Relaxed structures from a DFT study of a free-standing (211) film of 5 cation layers cut from antipolar orthorhombic (Pbca) HfO2; indexed on a 10.0 × 5.2 × 5.0 Å cell, at -3% biaxial strain, bare

They can include metastable forms, forms that only their symmetry keeps from distorting, and reference structures, such as a clean host or a free molecule. Many lattices were held, and may come from another functional. Learned potentials proposed many of the starting structures, and made any amorphous part.

A bulk crystal (HfO2), relaxed in r2SCAN+rVV10 with the lattice of the film's plane held:
{"group": "P-1", "cell": {"a": 4.989, "b": 5.153, "c": 9.861, "alpha": 87.9, "beta": 87.82, "gamma": 87.84}, "sites": [["Hf", "2i", 0.242, 0.5346, 0.1143], ["Hf", "2i", 0.2456, 0.0373, 0.3844], ["Hf", "2i", 0.2546, 0.5347, 0.6126], ["Hf", "2i", 0.259, 0.0322, 0.8824], ["O", "2i", 0.0034, 0.7372, 0.4751], ["O", "2i", 0.0037, 0.2377, 0.0266], ["O", "2i", 0.1353, 0.38, 0.792], ["O", "2i", 0.1379, 0.8821, 0.7062], ["O", "2i", 0.3577, 0.8777, 0.2069], ["O", "2i", 0.3683, 0.3812, 0.2928], ["O", "2i", 0.4952, 0.2367, 0.5251], ["O", "2i", 0.4981, 0.2595, 0.0214]]}

A film (40 Hf and 80 O atoms), relaxed in r2SCAN+rVV10:
120
Lattice="7.0362 0 0 0.2384 11.9623 0 0 0 28.5" pbc="T T F"
O 1.367 6.013 6.99
O 0.606 1.131 7.224
O 5.694 7.256 7.17
O 6.544 3.887 7.276
O 3.098 3.655 7.442
O 3.377 10.144 7.403
O 6.833 9.894 7.504
O 4.763 1.052 7.864
Hf 1.185 2.872 8.024
O 3.156 7.724 7.965
Hf 6.789 5.936 8.12
Hf 4.944 8.838 8.057
Hf 2.912 5.685 8.172
Hf 4.946 3.099 8.252
Hf 1.65 9.066 8.281
Hf 6.78 11.804 8.263
Hf 3.452 11.83 8.55
O 4.898 5.132 8.796
O 1.541 11.059 8.924
O 1.434 4.669 9.187
O 0.512 7.647 9.175
O 5.087 10.765 9.186
O 2.287 1.645 9.273
O 6.614 2.616 9.474
O 4.965 8.149 9.965
O 4.106 3.218 10.217
O 2.406 9.232 10.211
O 3.131 6.119 10.283
O 6.685 0.182 10.373
O 6.674 5.726 10.517
O 3.392 11.77 10.663
Hf 4.822 4.985 11.009
O 6.846 9.755 11.008
Hf 6.659 7.768 11.138
Hf 1.481 10.913 11.128
Hf 3.006 1.858 11.246
Hf 1.524 5.147 11.245
Hf 5.263 11.062 11.319
Hf 6.748 2.007 11.422
Hf 3.405 7.946 11.402
O 1.401 3.167 11.516
O 4.871 1.133 11.867
O 1.522 7.211 11.872
O 1.343 0.776 12.143
O 5.071 6.804 12.134
O 5.796 3.703 12.26
O 4.204 9.647 12.272
O 3.22 4.855 12.484
O 1.609 10.107 12.995
O 0.581 5.357 13.222
O 6.1 11.308 13.237
O 6.771 8.198 13.297
O 3.26 2.245 13.379
O 3.281 7.777 13.588
O 6.756 1.881 13.659
O 3.429 11.814 13.988
Hf 4.877 1.017 14.125
Hf 1.393 7.055 14.059
Hf 6.62 3.913 14.211
Hf 3.263 9.845 14.241
Hf 1.593 1.188 14.289
Hf 5.189 7.218 14.259
Hf 3.336 4.084 14.376
Hf 7.059 10.007 14.441
O 5.023 5.248 14.512
O 1.457 3.219 14.842
O 5.171 9.285 14.913
O 4.953 2.855 15.121
O 1.681 8.865 15.203
O 2.352 5.754 15.263
O 0.834 11.706 15.279
O 6.843 6.955 15.505
O 4.993 0.245 16.017
O 2.417 1.397 16.24
O 4.248 7.415 16.229
O 6.87 4.323 16.358
O 3.381 10.258 16.367
O 3.342 3.967 16.634
O 6.93 9.852 16.629
O 6.812 1.933 16.986
Hf 1.465 3.093 17.079
Hf 5.047 9.116 17.099
Hf 3.189 6 17.181
Hf 5.207 3.242 17.255
Hf 6.927 11.915 17.256
Hf 6.971 6.149 17.373
Hf 1.793 9.294 17.362
Hf 3.391 0.115 17.492
O 1.605 7.307 17.491
O 5.059 5.292 17.838
O 1.777 11.336 17.983
O 1.528 4.917 18.128
O 5.321 10.944 18.217
O 4.106 1.882 18.284
O 6.047 7.83 18.289
O 3.487 8.912 18.535
O 1.598 2.483 19.027
O 5.925 3.454 19.229
O 6.779 0.431 19.315
O 3.365 6.297 19.314
O 0.906 9.414 19.326
O 6.911 6.003 19.577
O 3.553 11.931 19.705
Hf 4.999 5.233 19.951
Hf 3.267 2.002 20.249
Hf 1.672 5.258 20.238
Hf 6.802 7.996 20.22
Hf 5.539 11.378 20.328
Hf 3.508 8.225 20.444
Hf 1.663 11.126 20.381
Hf 7.027 2.228 20.477
O 5.295 9.338 20.534
O 3.45 4.048 20.637
O 1.619 7.168 20.998
O 5.115 1.444 21.06
O 5.075 6.918 21.098
O 1.668 1.213 21.225
O 0.571 3.969 21.277
O 2.759 9.807 21.331
O 7.084 11.047 21.51

A film (40 Hf and 80 O atoms), relaxed in r2SCAN+rVV10:
120
Lattice="7.0362 0 0 0.2384 11.9623 0 0 0 28.6" pbc="T T F"
O 2.481 1.091 6.979
O 7.057 4.141 7.28
O 3.547 3.814 7.427
O 4.657 7.146 7.47
O 6.831 9.924 7.477
O 6.936 1.665 7.574
O 1.823 6.965 7.711
O 3.342 9.779 7.679
Hf 1.703 2.729 7.796
Hf 5.447 3.073 8.157
Hf 3.429 5.738 8.249
Hf 5.176 8.878 8.276
Hf 1.54 9.02 8.319
O 4.716 1.197 8.497
Hf 0.159 5.802 8.496
Hf 3.316 11.911 8.477
Hf 6.685 11.875 8.452
O 5.257 5.077 8.916
O 1.463 11.07 8.954
O 1.69 4.659 9.108
O 6.981 7.851 9.074
O 5.096 10.808 9.191
O 2.054 1.705 9.446
O 6.133 3.076 10.035
O 4.866 8.334 10.172
O 3.353 6.185 10.284
O 2.186 9.049 10.257
O 6.678 0.255 10.478
O 3.538 3.608 10.615
O 6.95 5.746 10.586
O 3.328 11.756 10.665
Hf 5.01 4.867 11.108
O 6.798 9.793 11.108
Hf 1.476 10.905 11.209
Hf 1.811 5.025 11.305
Hf 6.696 7.784 11.258
Hf 2.918 1.859 11.359
Hf 5.192 11.078 11.373
Hf 3.413 7.929 11.531
Hf 6.687 2.004 11.651
O 1.294 3.167 11.779
O 4.787 1.135 11.947
O 1.558 7.133 11.932
O 5.156 6.759 12.18
O 1.34 0.741 12.275
O 4.103 9.707 12.345
O 5.674 3.667 12.546
O 3.245 5.058 12.736
O 1.596 10.095 13.069
O 0.57 5.333 13.332
O 6.06 11.31 13.308
O 6.803 8.184 13.376
O 3.244 2.261 13.495
O 3.325 7.769 13.682
O 6.747 1.859 13.81
Hf 1.429 6.997 14.134
O 3.411 11.812 14.121
Hf 4.85 1.013 14.248
Hf 3.257 9.836 14.343
Hf 1.596 1.192 14.423
Hf 6.643 3.924 14.381
Hf 5.224 7.189 14.364
Hf 3.36 4.088 14.516
Hf 7.057 10.009 14.518
O 5.046 5.248 14.728
O 1.473 3.215 14.986
O 5.177 9.268 14.986
O 4.954 2.835 15.267
O 1.685 8.851 15.282
O 2.352 5.749 15.408
O 0.832 11.688 15.374
O 6.877 6.948 15.602
O 4.999 0.229 16.125
O 4.273 7.405 16.33
O 2.422 1.382 16.367
O 6.886 4.31 16.506
O 3.392 10.244 16.468
O 6.936 9.84 16.719
O 3.352 3.962 16.769
O 6.824 1.921 17.106
Hf 1.48 3.086 17.214
Hf 5.058 9.106 17.195
Hf 3.209 5.999 17.305
Hf 5.216 3.232 17.384
Hf 6.937 11.903 17.363
Hf 6.988 6.15 17.483
Hf 1.799 9.284 17.455
Hf 3.403 0.099 17.609
O 1.621 7.303 17.609
O 5.076 5.287 17.964
O 1.786 11.322 18.085
O 1.543 4.916 18.252
O 5.335 10.932 18.325
O 4.112 1.868 18.403
O 6.061 7.827 18.394
O 3.499 8.902 18.634
O 1.608 2.478 19.158
O 6.792 0.421 19.427
O 5.931 3.439 19.359
O 3.378 6.288 19.437
O 0.918 9.406 19.428
O 6.922 5.998 19.69
O 3.562 11.918 19.817
Hf 5.014 5.223 20.074
Hf 6.816 7.99 20.329
Hf 3.28 1.99 20.372
Hf 1.682 5.25 20.358
Hf 5.552 11.367 20.438
Hf 3.521 8.217 20.547
Hf 1.673 11.112 20.49
Hf 7.04 2.215 20.603
O 5.305 9.33 20.64
O 3.461 4.038 20.758
O 1.629 7.163 21.11
O 5.126 1.427 21.181
O 5.089 6.915 21.212
O 1.682 1.198 21.346
O 0.578 3.961 21.399
O 2.768 9.795 21.439
O 7.096 11.03 21.621

A film (40 Hf and 80 O atoms), relaxed in r2SCAN+rVV10:
120
Lattice="7.0362 0 0 0.2384 11.9623 0 0 0 28.8" pbc="T T F"
O 2.469 1.094 7.01
O 7.049 4.149 7.314
O 3.535 3.822 7.459
O 4.641 7.154 7.512
O 6.821 9.921 7.516
O 6.923 1.67 7.597
O 1.808 6.968 7.747
O 3.33 9.779 7.721
Hf 1.692 2.734 7.823
Hf 5.436 3.08 8.181
Hf 3.416 5.744 8.287
Hf 5.166 8.88 8.323
Hf 1.528 9.021 8.361
O 4.705 1.204 8.527
Hf 0.15 5.807 8.537
Hf 3.305 11.912 8.508
Hf 6.676 11.879 8.48
O 5.247 5.086 8.951
O 1.452 11.071 8.987
O 1.68 4.666 9.148
O 6.969 7.852 9.121
O 5.086 10.816 9.218
O 2.04 1.713 9.474
O 6.126 3.085 10.054
O 4.854 8.352 10.224
O 3.344 6.197 10.324
O 2.173 9.047 10.303
O 6.666 0.251 10.503
O 3.531 3.621 10.648
O 6.945 5.755 10.631
O 3.314 11.756 10.692
Hf 5.002 4.882 11.138
O 6.787 9.794 11.141
Hf 1.464 10.9 11.247
Hf 1.805 5.034 11.346
Hf 6.699 7.791 11.316
Hf 2.914 1.867 11.38
Hf 5.174 11.072 11.399
Hf 3.407 7.934 11.586
Hf 6.677 2.008 11.662
O 1.284 3.177 11.81
O 4.781 1.137 11.961
O 1.555 7.14 11.993
O 5.151 6.77 12.226
O 1.327 0.751 12.278
O 4.076 9.713 12.393
O 5.672 3.679 12.567
O 3.245 5.068 12.776
O 1.563 10.1 13.123
O 6.057 11.31 13.314
O 0.574 5.35 13.388
O 6.802 8.195 13.446
O 3.246 2.278 13.499
O 6.731 1.859 13.815
O 3.323 7.781 13.756
O 3.388 11.81 14.059
Hf 1.436 6.992 14.21
Hf 4.828 1.005 14.258
Hf 1.575 1.179 14.403
Hf 6.645 3.915 14.397
Hf 5.237 7.195 14.412
Hf 3.221 9.861 14.388
Hf 3.392 4.089 14.542
Hf 7.022 10.064 14.59
O 5.069 5.246 14.741
O 1.488 3.235 14.985
O 5.135 9.274 15.044
O 4.974 2.816 15.3
O 1.656 8.861 15.353
O 0.846 11.707 15.412
O 2.401 5.746 15.486
O 6.895 6.956 15.677
O 4.975 0.025 16.024
O 2.548 1.415 16.232
O 4.382 7.342 16.407
O 6.893 4.342 16.522
O 3.306 10.285 16.573
O 3.438 3.957 16.839
O 6.902 9.916 16.807
O 6.936 1.916 16.991
Hf 1.543 3.086 17.137
Hf 5.051 9.122 17.214
Hf 5.306 3.227 17.419
Hf 3.284 5.983 17.4
Hf 6.414 0.059 17.453
Hf 1.759 9.265 17.483
Hf 6.994 6.156 17.553
Hf 3.217 0.212 17.662
O 1.672 7.262 17.659
O 5.144 5.3 18.107
O 4.689 1.472 18.152
O 1.512 11.301 18.168
O 1.554 4.843 18.297
O 6.285 8.009 18.497
O 5.114 10.859 18.475
O 3.603 8.705 18.576
O 2.094 2.008 18.745
O 6.179 3.381 19.326
O 3.373 6.24 19.581
O 6.539 0.427 19.652
O 1.488 9.203 19.678
O 2.972 0.007 19.849
O 7.006 5.985 19.812
O 3.515 3.89 20.275
Hf 5.153 5.143 20.292
Hf 1.783 5.177 20.32
Hf 1.271 11.248 20.263
Hf 6.929 8.034 20.439
Hf 3.291 8.175 20.476
Hf 5.042 11.311 20.513
Hf 2.783 2.013 20.619
Hf 6.527 2.359 20.976
O 5.127 7.277 21.08
O 6.649 10.087 21.054
O 1.296 3.423 21.202
O 4.683 1.27 21.341
O 1.637 7.135 21.284
O 3.815 9.901 21.288
O 1.17 0.944 21.486
O 5.751 3.998 21.79
